Relaxed crystal structures

Hf2ZrGe3 (Pnma), relaxed in r2SCAN:
{"group": "Pnma", "cell": {"a": 7.013, "b": 11.738, "c": 5.357}, "sites": [["Zr", "4c", 0.1775, 0.25, 0.1333], ["Hf", "8d", 0.1775, 0.5831, 0.1336], ["Ge", "4c", 0.0479, 0.25, 0.6546], ["Ge", "8d", 0.0485, 0.5822, 0.6561]]}

Ru2RhGe3 (P212121), relaxed in r2SCAN:
{"group": "P2_12_12_1", "cell": {"a": 14.623, "b": 4.866, "c": 4.867}, "sites": [["Ru", "4a", 0.0422, 0.1241, 0.1228], ["Rh", "4a", 0.3748, 0.1274, 0.1263], ["Ru", "4a", 0.709, 0.1277, 0.1289], ["Ge", "4a", 0.2796, 0.8335, 0.8341], ["Ge", "4a", 0.6112, 0.8401, 0.8376], ["Ge", "4a", 0.9449, 0.8349, 0.8374]]}

Ta2Ge3Si (P3112), relaxed in r2SCAN:
{"group": "P3_112", "cell": {"a": 4.922, "c": 13.399}, "sites": [["Ta", "3a", 0.5003, 0.4997, "1/3"], ["Ta", "3b", 0.4974, 0.5026, "5/6"], ["Si", "3a", 0.1616, 0.8384, "1/3"], ["Ge", "3a", 0.8372, 0.1628, "1/3"], ["Ge", "3b", 0.1625, 0.8375, "5/6"], ["Ge", "3b", 0.8379, 0.1621, "5/6"]]}

ScHf2Ge3 (Pnma), relaxed in r2SCAN:
{"group": "Pnma", "cell": {"a": 7.078, "b": 11.647, "c": 5.362}, "sites": [["Sc", "4c", 0.1794, 0.25, 0.1339], ["Hf", "8d", 0.1798, 0.5824, 0.1319], ["Ge", "4c", 0.0497, 0.25, 0.6623], ["Ge", "8d", 0.0473, 0.584, 0.6566]]}

Sc2ZrGe3 (Cmcm), relaxed in r2SCAN:
{"group": "Cmcm", "cell": {"a": 3.923, "b": 10.106, "c": 11.466}, "sites": [["Zr", "4c", 0, 0.136, 0.25], ["Sc", "8f", 0, 0.1377, 0.5843], ["Ge", "4c", 0, 0.4093, 0.25], ["Ge", "8f", 0, 0.4087, 0.5822]]}

LuSc2Ge3 (Cmcm), relaxed in r2SCAN:
{"group": "Cmcm", "cell": {"a": 4.064, "b": 10.215, "c": 11.392}, "sites": [["Lu", "4c", 0, 0.1416, 0.25], ["Sc", "8f", 0, 0.1343, 0.5843], ["Ge", "4c", 0, 0.4168, 0.25], ["Ge", "8f", 0, 0.4077, 0.5796]]}

ScZr2Ge3 (Cmcm), relaxed in r2SCAN:
{"group": "Cmcm", "cell": {"a": 3.875, "b": 10.116, "c": 11.543}, "sites": [["Sc", "4c", 0, 0.1374, 0.25], ["Zr", "8f", 0, 0.1379, 0.5825], ["Ge", "4c", 0, 0.4064, 0.25], ["Ge", "8f", 0, 0.4104, 0.585]]}

Sc2HfGe3 (Cmcm), relaxed in r2SCAN:
{"group": "Cmcm", "cell": {"a": 3.897, "b": 10.06, "c": 11.444}, "sites": [["Hf", "4c", 0, 0.1339, 0.25], ["Sc", "8f", 0, 0.1379, 0.5837], ["Ge", "4c", 0, 0.4059, 0.25], ["Ge", "8f", 0, 0.4085, 0.5835]]}

Sc2ZrGe3 (Pnma), relaxed in r2SCAN:
{"group": "Pnma", "cell": {"a": 7.339, "b": 11.41, "c": 5.423}, "sites": [["Zr", "4c", 0.181, 0.25, 0.1242], ["Sc", "8d", 0.1794, 0.5848, 0.1264], ["Ge", "4c", 0.0443, 0.25, 0.6495], ["Ge", "8d", 0.0459, 0.5819, 0.6543]]}

Sc2ZrGe3 (Cmcm), relaxed in r2SCAN:
{"group": "Cmcm", "cell": {"a": 11.819, "b": 10.091, "c": 3.816}, "sites": [["Zr", "4c", 0, 0.1366, 0.25], ["Sc", "8g", 0.3325, 0.1364, 0.25], ["Ge", "4c", 0, 0.411, 0.25], ["Ge", "8g", 0.3332, 0.4077, 0.25]]}
